Relaxed structures: Pm-3m CsCl(110) on Fd-3m C(110)

3 cells of CsCl(110) on 8 of C(110), with [1-11] along [001]; the film is strained by +0.4% and +0.4% in the plane and −0.2% along its normal. The learned potential PET-MAD placed the film on the substrate, for up to three pairs of terminations. DFT then relaxed up to 6 Å on each side of the interface, with the rest of the substrate held and the rest of the film rigid, and the same atoms of each slab alone.

The strained slab of Pm-3m CsCl(110) alone (21 Cl and 21 Cs atoms), relaxed in r2SCAN+rVV10:
42
Lattice="0 7.1176 0 -10.0658 0 0 0 0 30.72" pbc="T T F"
Cs -1.411 0.186 6.689
Cl -8.132 1.357 6.711
Cs -4.773 2.556 6.679
Cl -1.417 3.739 6.703
Cs -8.125 4.931 6.69
Cl -4.776 6.114 6.705
Cl -3.096 1.374 9.55
Cl -9.809 6.117 9.548
Cs -6.447 0.192 9.567
Cs -9.809 2.569 9.567
Cl -6.448 3.738 9.551
Cs -3.098 4.931 9.559
Cs -1.421 0.19 12.482
Cl -8.132 1.376 12.482
Cs -4.777 2.562 12.482
Cl -1.421 3.749 12.482
Cs -8.132 4.935 12.482
Cl -4.777 6.121 12.482
Cs -6.454 0.19 15.369
Cl -3.099 1.376 15.369
Cs -9.809 2.562 15.369
Cl -6.454 3.749 15.369
Cs -3.099 4.935 15.369
Cl -9.809 6.121 15.369
Cs -1.421 0.19 18.256
Cl -8.132 1.376 18.256
Cs -4.777 2.562 18.256
Cl -1.421 3.749 18.256
Cs -8.132 4.935 18.256
Cl -4.777 6.121 18.256
Cs -6.443 0.197 21.16
Cl -3.097 1.379 21.181
Cs -9.799 2.569 21.16
Cl -6.452 3.751 21.181
Cs -3.088 4.942 21.16
Cl -9.807 6.124 21.181
Cs -1.416 0.189 24.041
Cl -8.13 1.372 24.018
Cs -4.771 2.562 24.041
Cl -1.419 3.744 24.018
Cs -8.127 4.935 24.041
Cl -4.775 6.117 24.018
